Relaxed structures from a DFT study of Cl on Se's site in free-standing monolayer 2H-MoSe2

They can include metastable forms and reference structures, such as a clean host or a free molecule. Learned potentials proposed many of the starting structures, and made any amorphous part.

A slab (ClMo36Se71, charge -2, net moment 3 μB), relaxed in r2SCAN+rVV10:
108
Lattice="19.822 0 0 -9.911 17.1663 0 0 0 19" pbc="T T F"
Se 3.331 1.917 7.835
Se 16.481 1.887 7.81
Se 1.674 4.787 7.836
Se -3.297 7.624 7.846
Se 0.004 7.628 7.848
Se -0.006 13.348 7.85
Se 3.291 13.343 7.848
Se -6.608 13.359 7.845
Se -4.955 16.216 7.848
Se 1.639 16.206 7.848
Se 4.933 16.199 7.848
Se 8.223 16.188 7.808
Se 0.023 1.92 7.865
Se 6.615 1.909 7.854
Se 9.91 1.904 7.852
Se 13.209 1.902 7.852
Se -1.633 4.737 7.866
Se 4.967 4.775 7.857
Se 8.265 4.77 7.852
Se 11.567 4.767 7.853
Se 14.874 4.757 7.852
Se 3.309 7.635 7.854
Se 6.612 7.633 7.852
Se 9.916 7.631 7.852
Se 13.22 7.626 7.852
Se -4.955 10.49 7.851
Se -1.653 10.487 7.85
Se 1.648 10.49 7.852
Se 4.952 10.49 7.852
Se 8.26 10.494 7.852
Se 11.563 10.496 7.852
Se 6.599 13.347 7.852
Se -3.307 13.352 7.85
Se 9.905 13.362 7.851
Se -8.277 16.243 7.865
Se -1.654 16.209 7.852
Mo 3.333 0.032 9.506
Mo 14.87 2.84 9.508
Mo 18.087 2.774 9.476
Mo 1.744 2.914 9.494
Mo 4.967 2.86 9.511
Mo 8.266 2.864 9.507
Mo 11.561 2.855 9.506
Mo -3.304 5.722 9.499
Mo 0.042 5.732 9.507
Mo 3.309 5.732 9.511
Mo 6.62 5.729 9.508
Mo 9.914 5.724 9.507
Mo 13.222 5.717 9.505
Mo -4.949 8.578 9.503
Mo -1.648 8.58 9.504
Mo 1.649 8.586 9.508
Mo 4.962 8.587 9.508
Mo 8.263 8.584 9.507
Mo 11.568 8.586 9.505
Mo -3.302 11.445 9.504
Mo -0.005 11.444 9.506
Mo 3.299 11.443 9.507
Mo 6.602 11.444 9.506
Mo -6.608 11.452 9.503
Mo 9.91 11.452 9.505
Mo -8.259 14.304 9.497
Mo -4.956 14.31 9.504
Mo -1.655 14.3 9.505
Mo 1.644 14.3 9.505
Mo 4.939 14.292 9.503
Mo 8.243 14.317 9.507
Mo 9.794 17.136 9.474
Mo -3.303 17.162 9.507
Mo -0.003 17.162 9.507
Mo 3.285 17.157 9.503
Mo 6.594 17.157 9.496
Se -1.643 4.72 11.117
Se -8.297 16.244 11.115
Cl 0.062 1.942 11.153
Se 3.329 1.914 11.175
Se 6.618 1.906 11.162
Se 9.911 1.903 11.162
Se 13.21 1.899 11.159
Se 16.491 1.869 11.192
Se 1.671 4.787 11.176
Se 4.968 4.775 11.163
Se 8.266 4.77 11.163
Se 11.569 4.767 11.16
Se 14.878 4.76 11.154
Se -3.297 7.621 11.159
Se 0.001 7.629 11.164
Se 3.309 7.639 11.163
Se 6.613 7.634 11.163
Se 9.917 7.632 11.16
Se 13.222 7.627 11.157
Se -4.956 10.49 11.156
Se -1.655 10.486 11.159
Se 1.647 10.492 11.163
Se 4.953 10.492 11.162
Se 8.262 10.495 11.159
Se 11.565 10.497 11.157
Se -0.006 13.348 11.162
Se 3.293 13.346 11.163
Se -6.611 13.361 11.158
Se -3.308 13.351 11.159
Se 6.598 13.35 11.158
Se 9.909 13.365 11.154
Se -4.956 16.213 11.163
Se -1.653 16.207 11.162
Se 1.642 16.206 11.163
Se 4.94 16.203 11.153
Se 8.213 16.206 11.192

A slab (ClMo36Se71, charge -2, net moment 1 μB), relaxed in r2SCAN+rVV10:
108
Lattice="19.822 0 0 -9.911 17.1663 0 0 0 19" pbc="T T F"
Se 3.335 1.917 7.83
Se 16.484 1.887 7.812
Se 1.679 4.79 7.829
Se -3.296 7.621 7.845
Se 0.007 7.632 7.844
Se 13.22 7.625 7.85
Se -4.955 10.49 7.85
Se -1.65 10.488 7.849
Se 3.296 13.345 7.849
Se -6.609 13.361 7.846
Se -3.304 13.352 7.849
Se -4.949 16.215 7.844
Se 1.644 16.207 7.848
Se 4.938 16.201 7.848
Se 8.226 16.19 7.813
Se 0.02 1.919 7.874
Se 6.617 1.909 7.854
Se 9.911 1.905 7.851
Se 13.209 1.901 7.853
Se -1.627 4.748 7.858
Se 4.969 4.775 7.857
Se 8.267 4.77 7.853
Se 11.568 4.767 7.851
Se 14.875 4.756 7.85
Se 3.312 7.635 7.855
Se 6.614 7.634 7.854
Se 9.916 7.632 7.854
Se 1.653 10.492 7.851
Se 4.955 10.49 7.853
Se 8.262 10.494 7.853
Se 11.562 10.496 7.851
Se -0.003 13.348 7.851
Se 6.6 13.347 7.854
Se 9.906 13.362 7.851
Se -8.263 16.242 7.859
Se -1.65 16.211 7.85
Mo 3.341 0.034 9.503
Mo 14.872 2.84 9.506
Mo 18.08 2.8 9.478
Mo 1.751 2.918 9.486
Mo 4.964 2.86 9.51
Mo 8.269 2.863 9.507
Mo 11.559 2.858 9.505
Mo -3.298 5.715 9.498
Mo 0.05 5.735 9.502
Mo 3.31 5.729 9.51
Mo 6.622 5.729 9.509
Mo 9.918 5.721 9.507
Mo 13.224 5.716 9.503
Mo -4.951 8.578 9.5
Mo -1.645 8.579 9.501
Mo 1.649 8.587 9.506
Mo 4.965 8.588 9.508
Mo 8.263 8.588 9.508
Mo 11.571 8.586 9.504
Mo -6.609 11.449 9.501
Mo -3.3 11.445 9.502
Mo -0.002 11.441 9.504
Mo 3.304 11.445 9.507
Mo 6.605 11.441 9.508
Mo 9.911 11.453 9.505
Mo -8.262 14.312 9.499
Mo -4.954 14.312 9.501
Mo -1.654 14.303 9.504
Mo 1.649 14.302 9.505
Mo 4.941 14.298 9.505
Mo 8.245 14.317 9.508
Mo 9.815 17.118 9.477
Mo -3.301 17.16 9.505
Mo 0.001 17.164 9.506
Mo 3.291 17.155 9.504
Mo 6.595 17.158 9.5
Cl 0.041 1.929 11.122
Se -1.636 4.734 11.119
Se -8.281 16.242 11.119
Se 3.328 1.915 11.173
Se 6.619 1.906 11.159
Se 9.913 1.904 11.162
Se 13.21 1.899 11.157
Se 16.494 1.876 11.188
Se 1.672 4.786 11.174
Se 4.969 4.775 11.161
Se 8.269 4.77 11.162
Se 11.572 4.767 11.159
Se 14.879 4.759 11.153
Se -3.296 7.62 11.153
Se 0.003 7.63 11.161
Se 3.31 7.638 11.16
Se 6.615 7.635 11.164
Se 9.919 7.632 11.158
Se 13.224 7.626 11.155
Se -4.955 10.489 11.152
Se -1.653 10.486 11.156
Se 1.65 10.492 11.161
Se 4.955 10.492 11.163
Se 8.264 10.496 11.161
Se 11.565 10.498 11.156
Se -0.005 13.348 11.159
Se 3.297 13.348 11.163
Se -6.61 13.361 11.154
Se -3.307 13.351 11.156
Se 6.599 13.35 11.159
Se 9.91 13.365 11.155
Se -4.951 16.213 11.162
Se -1.65 16.209 11.161
Se 1.646 16.207 11.163
Se 4.943 16.205 11.157
Se 8.222 16.206 11.188

A slab (ClMo36Se71, charge -2, net moment 1 μB), relaxed in HSE06:
108
Lattice="19.6876 0 0 -9.8438 17.05 0 0 0 19" pbc="T T F"
Se 3.323 1.906 7.832
Se 16.361 1.866 7.814
Se 1.672 4.767 7.832
Se -3.272 7.567 7.848
Se 0.008 7.582 7.846
Se -6.567 13.273 7.848
Se -4.914 16.106 7.846
Se 8.157 16.076 7.815
Se 0.021 1.905 7.881
Se 6.576 1.897 7.856
Se 9.843 1.891 7.852
Se 13.114 1.885 7.855
Se -1.607 4.708 7.872
Se 4.939 4.746 7.859
Se 8.214 4.739 7.854
Se 11.49 4.734 7.852
Se 14.776 4.72 7.856
Se 3.291 7.588 7.856
Se 6.57 7.585 7.854
Se 9.849 7.58 7.855
Se 13.132 7.572 7.853
Se -4.922 10.418 7.852
Se -1.64 10.415 7.852
Se 1.639 10.421 7.852
Se 4.919 10.42 7.852
Se 8.205 10.425 7.853
Se 11.484 10.427 7.853
Se -3.285 13.263 7.852
Se -0.007 13.257 7.851
Se 3.27 13.253 7.85
Se 6.55 13.255 7.856
Se 9.835 13.276 7.856
Se -8.211 16.144 7.872
Se -1.64 16.1 7.852
Se 1.628 16.095 7.85
Se 4.894 16.086 7.852
Mo 3.33 0.041 9.501
Mo 4.941 2.844 9.504
Mo 8.215 2.845 9.501
Mo 11.479 2.838 9.501
Mo 14.763 2.813 9.504
Mo 17.938 2.761 9.48
Mo 1.757 2.91 9.486
Mo -3.275 5.676 9.495
Mo 0.062 5.704 9.501
Mo 3.293 5.698 9.505
Mo 6.581 5.693 9.502
Mo 9.852 5.683 9.5
Mo 13.132 5.675 9.498
Mo -4.915 8.519 9.496
Mo -1.635 8.519 9.497
Mo 1.64 8.532 9.501
Mo 4.931 8.533 9.501
Mo 8.208 8.532 9.5
Mo 11.492 8.529 9.498
Mo -6.564 11.375 9.496
Mo -3.28 11.367 9.497
Mo -0.003 11.365 9.499
Mo 3.279 11.366 9.501
Mo 6.557 11.363 9.501
Mo 9.84 11.376 9.499
Mo -8.206 14.216 9.495
Mo -4.924 14.215 9.497
Mo -1.643 14.205 9.499
Mo 1.632 14.203 9.5
Mo 4.902 14.197 9.501
Mo 8.179 14.218 9.504
Mo -3.276 17.045 9.501
Mo -0.002 17.047 9.501
Mo 3.262 17.038 9.5
Mo 6.535 17.034 9.5
Mo 9.721 16.995 9.481
Cl 0.045 1.918 11.082
Se 6.579 1.895 11.148
Se 9.844 1.891 11.15
Se 13.113 1.884 11.147
Se -1.621 4.697 11.106
Se 4.941 4.746 11.147
Se 8.215 4.739 11.149
Se 11.492 4.735 11.147
Se 14.777 4.724 11.14
Se -3.274 7.567 11.143
Se 3.291 7.592 11.148
Se 6.572 7.586 11.149
Se 9.852 7.581 11.144
Se 13.134 7.574 11.142
Se -4.923 10.418 11.14
Se -1.643 10.414 11.143
Se 1.637 10.422 11.149
Se 8.207 10.426 11.147
Se 11.486 10.428 11.142
Se -6.568 13.272 11.143
Se -3.286 13.261 11.143
Se -0.008 13.256 11.147
Se 6.548 13.255 11.148
Se 9.84 13.275 11.141
Se -8.226 16.137 11.107
Se -1.64 16.098 11.149
Se 4.896 16.087 11.148
Se 3.322 1.905 11.167
Se 16.366 1.853 11.186
Se 1.67 4.766 11.168
Se 0.005 7.584 11.153
Se 4.92 10.421 11.15
Se 3.269 13.254 11.151
Se -4.915 16.103 11.153
Se 1.628 16.095 11.151
Se 8.148 16.087 11.186

A slab (ClMo36Se71, charge +1), relaxed in HSE06:
108
Lattice="19.6876 0 0 -9.8438 17.05 0 0 0 19" pbc="T T F"
Se 0.001 1.894 7.845
Se 3.279 1.908 7.847
Se 6.562 1.898 7.849
Se 9.844 1.896 7.848
Se 13.126 1.898 7.848
Se 16.411 1.909 7.847
Se -1.651 4.725 7.847
Se 1.652 4.725 7.847
Se 8.204 4.738 7.849
Se 11.484 4.738 7.849
Se -3.284 7.575 7.848
Se 0.001 7.569 7.849
Se 3.285 7.575 7.849
Se 6.565 7.577 7.849
Se 9.844 7.578 7.85
Se 13.123 7.578 7.849
Se -4.923 10.418 7.848
Se -1.641 10.416 7.847
Se 1.642 10.416 7.847
Se 4.925 10.418 7.849
Se 8.205 10.417 7.849
Se 11.484 10.417 7.849
Se -6.566 13.259 7.849
Se -3.284 13.261 7.847
Se 0.001 13.261 7.847
Se 3.285 13.261 7.847
Se 6.567 13.259 7.849
Se -8.216 16.098 7.847
Se -4.928 16.106 7.849
Se -1.642 16.105 7.847
Se 1.643 16.105 7.847
Se 4.93 16.107 7.849
Se 8.219 16.098 7.847
Se 4.925 4.738 7.852
Se 14.763 4.737 7.851
Se 9.844 13.257 7.852
Mo 3.265 0.009 9.495
Mo 6.559 0.004 9.498
Mo 9.845 0.001 9.498
Mo 13.13 0.004 9.498
Mo 16.425 0.01 9.495
Mo -1.643 2.843 9.496
Mo 1.644 2.843 9.497
Mo 4.921 2.843 9.504
Mo 8.203 2.844 9.5
Mo 11.486 2.844 9.499
Mo 14.768 2.842 9.504
Mo -3.281 5.681 9.504
Mo 0.001 5.662 9.495
Mo 3.282 5.681 9.504
Mo 6.565 5.684 9.502
Mo 9.844 5.684 9.501
Mo 13.124 5.684 9.501
Mo -1.642 8.519 9.498
Mo 1.643 8.518 9.498
Mo 4.924 8.523 9.5
Mo 8.204 8.524 9.501
Mo 11.484 8.524 9.501
Mo 14.764 8.523 9.499
Mo -3.282 11.365 9.498
Mo 0.001 11.364 9.496
Mo 3.283 11.365 9.498
Mo 6.566 11.366 9.5
Mo 9.844 11.364 9.502
Mo 13.123 11.366 9.5
Mo -8.204 14.208 9.504
Mo -4.927 14.209 9.498
Mo -1.642 14.209 9.497
Mo 1.644 14.209 9.496
Mo 4.929 14.21 9.498
Mo 8.205 14.209 9.504
Mo -9.843 17.047 9.497
Cl 0 1.895 11.043
Se 9.845 1.895 11.149
Se 0 7.566 11.145
Se -4.922 10.419 11.149
Se -1.64 10.416 11.147
Se 1.641 10.417 11.147
Se 4.923 10.419 11.15
Se -3.282 13.262 11.147
Se 0.001 13.261 11.146
Se 3.284 13.262 11.147
Se -4.93 16.107 11.145
Se -1.642 16.103 11.147
Se 1.644 16.104 11.147
Se 4.932 16.108 11.145
Se 3.282 1.897 11.151
Se 6.566 1.895 11.152
Se 13.123 1.895 11.151
Se 16.406 1.897 11.15
Se -1.643 4.735 11.15
Se 1.643 4.734 11.15
Se 4.927 4.739 11.155
Se 8.206 4.737 11.153
Se 11.484 4.737 11.152
Se 14.761 4.739 11.154
Se -3.283 7.58 11.151
Se 3.284 7.58 11.152
Se 6.565 7.579 11.153
Se 9.845 7.577 11.152
Se 13.124 7.578 11.152
Se 8.204 10.417 11.153
Se 11.485 10.417 11.153
Se -6.561 13.258 11.152
Se 6.562 13.258 11.152
Se 9.844 13.255 11.155
Se -8.204 16.101 11.15
Se 8.206 16.101 11.15

A slab (ClMo36Se71, net moment 1 μB), relaxed in HSE06:
108
Lattice="19.6876 0 0 -9.8438 17.05 0 0 0 19" pbc="T T F"
Se 3.315 1.892 7.822
Se 9.844 1.891 7.849
Se 16.371 1.889 7.821
Se 0 7.583 7.845
Se 1.642 10.419 7.85
Se -3.282 13.26 7.849
Se 0 13.259 7.849
Se 3.282 13.259 7.849
Se -1.639 16.1 7.849
Se 1.639 16.099 7.849
Se -0.001 1.932 7.867
Se 6.574 1.892 7.85
Se 13.114 1.891 7.851
Se -1.644 4.74 7.854
Se 1.647 4.742 7.853
Se 4.931 4.732 7.852
Se 8.208 4.735 7.85
Se 11.482 4.735 7.85
Se 14.759 4.731 7.853
Se -3.284 7.577 7.85
Se 3.285 7.577 7.85
Se 6.566 7.577 7.851
Se 9.845 7.579 7.852
Se 13.123 7.577 7.852
Se -4.925 10.421 7.851
Se -1.642 10.419 7.85
Se 4.925 10.421 7.851
Se 8.206 10.422 7.852
Se 11.483 10.422 7.852
Se -6.568 13.265 7.853
Se 6.568 13.265 7.853
Se 9.844 13.267 7.858
Se -8.219 16.114 7.857
Se -4.921 16.1 7.853
Se 4.921 16.1 7.853
Se 8.219 16.113 7.858
Mo -0.001 0.009 9.507
Mo 3.279 0.007 9.5
Mo 6.568 -0.002 9.5
Mo 16.408 0.005 9.501
Mo 1.733 2.823 9.484
Mo 4.933 2.829 9.504
Mo 8.21 2.84 9.501
Mo 11.479 2.84 9.501
Mo 14.755 2.828 9.505
Mo 17.951 2.819 9.484
Mo 0.003 5.701 9.498
Mo 3.294 5.684 9.5
Mo 6.569 5.681 9.501
Mo 9.845 5.683 9.501
Mo 13.12 5.68 9.502
Mo 16.396 5.684 9.5
Mo -4.924 8.526 9.5
Mo -1.639 8.526 9.5
Mo 1.64 8.526 9.499
Mo 4.925 8.526 9.5
Mo 8.205 8.527 9.502
Mo 11.484 8.527 9.502
Mo -6.566 11.37 9.502
Mo -3.282 11.367 9.5
Mo 0 11.366 9.499
Mo 3.283 11.367 9.5
Mo 6.566 11.369 9.502
Mo 9.844 11.369 9.504
Mo -8.204 14.217 9.508
Mo -4.922 14.206 9.501
Mo -1.641 14.206 9.499
Mo 1.641 14.206 9.499
Mo 4.922 14.205 9.501
Mo 8.204 14.216 9.508
Mo 0 17.046 9.5
Mo 3.276 17.048 9.501
Cl 0 1.914 11.068
Se -1.65 4.731 11.133
Se 1.653 4.733 11.134
Se 4.931 4.733 11.15
Se 14.76 4.732 11.15
Se -3.284 7.578 11.149
Se 3.285 7.579 11.148
Se 6.564 7.577 11.15
Se -1.641 10.419 11.15
Se 1.642 10.419 11.149
Se 4.924 10.42 11.15
Se 0 13.259 11.149
Se -4.921 16.101 11.147
Se 4.921 16.1 11.148
Se 3.313 1.88 11.176
Se 6.576 1.89 11.153
Se 9.844 1.89 11.152
Se 13.112 1.89 11.153
Se 16.373 1.877 11.179
Se 8.207 4.735 11.152
Se 11.482 4.735 11.153
Se 0.001 7.582 11.154
Se 9.844 7.578 11.152
Se 13.124 7.577 11.15
Se -4.923 10.42 11.15
Se 8.204 10.42 11.153
Se 11.485 10.42 11.153
Se -6.561 13.263 11.153
Se -3.281 13.26 11.151
Se 3.28 13.259 11.15
Se 6.561 13.262 11.153
Se 9.844 13.263 11.156
Se -8.203 16.113 11.153
Se -1.639 16.099 11.151
Se 1.639 16.098 11.151
Se 8.203 16.112 11.153

A slab (ClMo36Se71, net moment 1 μB), relaxed in HSE06:
108
Lattice="19.6876 0 0 -9.8438 17.05 0 0 0 19" pbc="T T F"
Se 3.315 1.891 7.823
Se 9.844 1.891 7.849
Se 16.372 1.89 7.822
Se 8.207 4.735 7.85
Se 0 7.583 7.845
Se -3.282 13.26 7.849
Se 0 13.259 7.85
Se 3.282 13.26 7.849
Se -1.639 16.1 7.849
Se 1.639 16.1 7.849
Se 0 1.932 7.867
Se 6.574 1.892 7.85
Se 13.114 1.892 7.851
Se -1.644 4.74 7.854
Se 1.646 4.741 7.853
Se 4.93 4.732 7.853
Se 11.482 4.735 7.85
Se 14.759 4.732 7.853
Se -3.284 7.577 7.85
Se 3.285 7.577 7.85
Se 6.565 7.577 7.852
Se 9.844 7.579 7.851
Se 13.123 7.577 7.852
Se -4.925 10.421 7.851
Se -1.642 10.419 7.85
Se 1.642 10.419 7.85
Se 4.925 10.421 7.851
Se 8.206 10.422 7.852
Se 11.483 10.422 7.852
Se -6.568 13.266 7.853
Se 6.568 13.265 7.853
Se 9.844 13.267 7.858
Se -8.22 16.114 7.858
Se -4.921 16.1 7.853
Se 4.921 16.1 7.853
Se 8.219 16.113 7.857
Mo -0.001 0.009 9.507
Mo 3.28 0.006 9.5
Mo 6.567 -0.002 9.5
Mo 16.409 0.006 9.501
Mo 1.735 2.823 9.485
Mo 4.933 2.829 9.504
Mo 8.209 2.84 9.501
Mo 11.479 2.84 9.501
Mo 14.755 2.828 9.505
Mo 17.952 2.819 9.484
Mo 0.001 5.7 9.499
Mo 3.293 5.684 9.5
Mo 6.569 5.681 9.501
Mo 9.844 5.684 9.501
Mo 13.12 5.681 9.501
Mo 16.395 5.684 9.5
Mo -4.924 8.526 9.5
Mo -1.64 8.526 9.5
Mo 1.64 8.526 9.5
Mo 4.925 8.527 9.5
Mo 8.205 8.527 9.501
Mo 11.484 8.527 9.501
Mo -6.566 11.37 9.502
Mo -3.282 11.367 9.5
Mo 0 11.366 9.5
Mo 3.283 11.367 9.5
Mo 6.566 11.37 9.502
Mo 9.844 11.369 9.504
Mo -8.204 14.217 9.508
Mo -4.922 14.206 9.501
Mo -1.641 14.207 9.499
Mo 1.641 14.207 9.5
Mo 4.922 14.206 9.501
Mo 8.204 14.216 9.509
Mo 0 17.047 9.5
Mo 3.276 17.048 9.501
Cl 0.001 1.913 11.068
Se -1.651 4.731 11.133
Se 1.652 4.733 11.135
Se 4.93 4.733 11.15
Se 14.759 4.733 11.15
Se -3.284 7.578 11.149
Se 3.285 7.579 11.149
Se 6.564 7.577 11.15
Se 13.124 7.577 11.15
Se -4.923 10.42 11.15
Se -1.641 10.419 11.15
Se 1.642 10.419 11.15
Se 0 13.259 11.149
Se -4.921 16.101 11.148
Se 4.921 16.1 11.148
Se 3.314 1.879 11.177
Se 6.576 1.89 11.153
Se 9.844 1.89 11.152
Se 13.112 1.89 11.153
Se 16.374 1.878 11.178
Se 8.207 4.735 11.152
Se 11.482 4.735 11.152
Se 0 7.582 11.154
Se 9.844 7.579 11.151
Se 4.924 10.42 11.15
Se 8.204 10.42 11.153
Se 11.485 10.42 11.153
Se -6.561 13.263 11.153
Se -3.281 13.26 11.151
Se 3.281 13.26 11.151
Se 6.561 13.262 11.153
Se 9.844 13.263 11.156
Se -8.203 16.113 11.153
Se -1.639 16.099 11.151
Se 1.639 16.099 11.151
Se 8.203 16.112 11.154

A slab (ClMo36Se71, charge -1, net moment 2 μB), relaxed in HSE06:
108
Lattice="19.6876 0 0 -9.8438 17.05 0 0 0 19" pbc="T T F"
Se 9.841 1.892 7.846
Se 13.116 1.885 7.835
Se 16.385 1.863 7.811
Se 11.485 4.734 7.841
Se 14.775 4.731 7.837
Se -1.624 4.77 7.811
Se 1.659 4.769 7.835
Se -3.277 7.59 7.835
Se 9.844 7.578 7.849
Se 13.127 7.578 7.841
Se -4.921 10.423 7.846
Se -1.639 10.428 7.847
Se -3.282 13.263 7.849
Se -4.918 16.101 7.847
Se -1.643 16.102 7.849
Se 1.634 16.097 7.847
Se 8.184 16.07 7.835
Se 0.023 1.881 7.886
Se 3.279 1.898 7.869
Se 6.56 1.896 7.852
Se 4.92 4.744 7.86
Se 8.201 4.737 7.851
Se 0.008 7.594 7.851
Se 3.285 7.589 7.861
Se 6.562 7.581 7.855
Se 1.64 10.427 7.853
Se 4.918 10.422 7.857
Se 8.2 10.419 7.855
Se 11.482 10.421 7.851
Se -6.565 13.263 7.852
Se -0.003 13.263 7.85
Se 3.275 13.257 7.853
Se 6.554 13.253 7.861
Se 9.836 13.259 7.86
Se -8.208 16.104 7.87
Se 4.912 16.088 7.851
Mo 17.994 2.873 9.411
Mo 4.933 2.85 9.506
Mo 8.206 2.841 9.498
Mo 11.486 2.839 9.49
Mo 14.763 2.823 9.476
Mo 1.676 2.942 9.51
Mo -3.267 5.695 9.476
Mo 0.022 5.702 9.5
Mo 3.28 5.7 9.515
Mo 6.565 5.689 9.504
Mo 9.848 5.681 9.495
Mo 13.13 5.681 9.485
Mo -4.919 8.525 9.49
Mo -1.642 8.535 9.494
Mo 1.641 8.542 9.506
Mo 4.925 8.532 9.508
Mo 8.205 8.524 9.503
Mo 11.489 8.522 9.495
Mo -6.56 11.365 9.498
Mo -3.28 11.369 9.497
Mo -0.002 11.371 9.501
Mo 3.276 11.37 9.507
Mo 6.558 11.36 9.508
Mo 9.84 11.362 9.504
Mo -4.917 14.209 9.501
Mo -1.642 14.209 9.5
Mo 1.636 14.208 9.501
Mo 4.908 14.2 9.506
Mo 8.187 14.201 9.515
Mo 11.483 14.195 9.506
Mo -6.539 17.037 9.509
Mo -3.279 17.046 9.501
Mo -0.001 17.048 9.497
Mo 3.272 17.046 9.494
Mo 6.558 17.021 9.501
Mo 9.774 16.969 9.51
Se 3.294 1.904 11.143
Se 6.569 1.894 11.15
Se 9.848 1.895 11.144
Se 13.13 1.894 11.139
Se 16.426 1.897 11.12
Se -1.633 4.718 11.12
Se 8.209 4.735 11.147
Se 11.495 4.734 11.139
Se 14.781 4.727 11.119
Se -3.279 7.573 11.139
Se -0.005 7.592 11.149
Se 9.851 7.574 11.146
Se 13.133 7.57 11.139
Se -4.92 10.416 11.144
Se -1.644 10.422 11.148
Se 11.488 10.415 11.147
Se -6.559 13.256 11.15
Se -3.281 13.259 11.149
Se -8.205 16.087 11.143
Se -1.639 16.103 11.149
Se 1.636 16.104 11.148
Se 4.907 16.1 11.149
Cl 0.131 1.819 11.181
Se 4.927 4.742 11.156
Se 1.641 4.786 11.189
Se 3.283 7.595 11.158
Se 6.567 7.58 11.155
Se 1.635 10.429 11.158
Se 4.918 10.422 11.158
Se 8.204 10.415 11.155
Se -0.005 13.264 11.151
Se 3.27 13.261 11.158
Se 6.548 13.251 11.158
Se 9.841 13.253 11.156
Se -4.911 16.097 11.16
Se 8.16 16.078 11.189

A slab (ClMo36Se71, charge -1, net moment 2 μB), relaxed in HSE06:
108
Lattice="19.6876 0 0 -9.8438 17.05 0 0 0 19" pbc="T T F"
Se 3.328 1.899 7.831
Se 9.846 1.891 7.849
Se 16.363 1.87 7.818
Se 11.49 4.734 7.849
Se 1.668 4.772 7.832
Se -3.274 7.569 7.846
Se 0.006 7.586 7.845
Se 9.85 7.581 7.85
Se 13.131 7.575 7.849
Se -4.921 10.42 7.847
Se -1.641 10.418 7.847
Se 1.639 10.422 7.847
Se 4.92 10.423 7.849
Se 8.204 10.425 7.849
Se 11.485 10.426 7.849
Se -6.566 13.272 7.845
Se -3.282 13.261 7.848
Se -0.005 13.258 7.848
Se 3.27 13.255 7.847
Se -4.911 16.104 7.845
Se -1.638 16.099 7.847
Se 1.63 16.095 7.847
Se 8.16 16.077 7.817
Se 0.021 1.907 7.882
Se 6.579 1.895 7.852
Se 13.114 1.887 7.851
Se -1.616 4.713 7.865
Se 4.939 4.746 7.854
Se 8.213 4.739 7.851
Se 14.774 4.724 7.854
Se 3.289 7.59 7.852
Se 6.57 7.584 7.851
Se 6.55 13.255 7.851
Se 9.838 13.275 7.854
Se -8.21 16.137 7.865
Se 4.897 16.088 7.851
Mo 3.325 0.027 9.5
Mo 4.947 2.846 9.503
Mo 8.216 2.843 9.5
Mo 11.481 2.84 9.5
Mo 14.758 2.817 9.504
Mo 17.943 2.778 9.482
Mo 1.76 2.907 9.485
Mo -3.275 5.679 9.495
Mo 0.043 5.706 9.5
Mo 3.297 5.702 9.503
Mo 6.578 5.692 9.5
Mo 9.853 5.686 9.499
Mo 13.13 5.678 9.498
Mo -4.916 8.523 9.495
Mo -1.638 8.525 9.496
Mo 1.64 8.537 9.5
Mo 4.929 8.535 9.5
Mo 8.21 8.532 9.499
Mo 11.491 8.529 9.497
Mo -6.561 11.373 9.495
Mo -3.281 11.366 9.496
Mo -0.002 11.366 9.498
Mo 3.276 11.367 9.5
Mo 6.559 11.365 9.5
Mo 9.841 11.374 9.498
Mo -8.203 14.216 9.495
Mo -4.92 14.21 9.496
Mo -1.641 14.206 9.498
Mo 1.633 14.203 9.499
Mo 4.904 14.196 9.5
Mo 8.178 14.214 9.504
Mo -3.27 17.043 9.5
Mo -0.002 17.045 9.5
Mo 3.262 17.04 9.5
Mo 6.536 17.035 9.5
Mo 9.735 16.992 9.481
Cl 0.04 1.919 11.082
Se 6.581 1.893 11.149
Se -1.628 4.706 11.115
Se 4.94 4.746 11.149
Se 8.214 4.739 11.149
Se 11.491 4.736 11.149
Se 14.775 4.728 11.143
Se -3.276 7.57 11.145
Se 3.289 7.594 11.149
Se 6.571 7.585 11.149
Se 9.852 7.583 11.147
Se 13.132 7.576 11.144
Se -4.922 10.419 11.143
Se -1.643 10.418 11.146
Se 8.206 10.425 11.149
Se 11.487 10.427 11.144
Se -6.566 13.27 11.145
Se -3.284 13.259 11.146
Se -0.006 13.257 11.149
Se 9.842 13.274 11.142
Se -8.224 16.13 11.114
Se 4.898 16.089 11.148
Se 3.326 1.899 11.166
Se 9.846 1.891 11.151
Se 13.112 1.886 11.151
Se 16.367 1.858 11.183
Se 1.666 4.77 11.164
Se 0.003 7.587 11.152
Se 1.637 10.423 11.151
Se 4.92 10.423 11.15
Se 3.269 13.255 11.152
Se 6.549 13.254 11.151
Se -4.911 16.1 11.153
Se -1.638 16.097 11.151
Se 1.63 16.095 11.152
Se 8.152 16.087 11.183
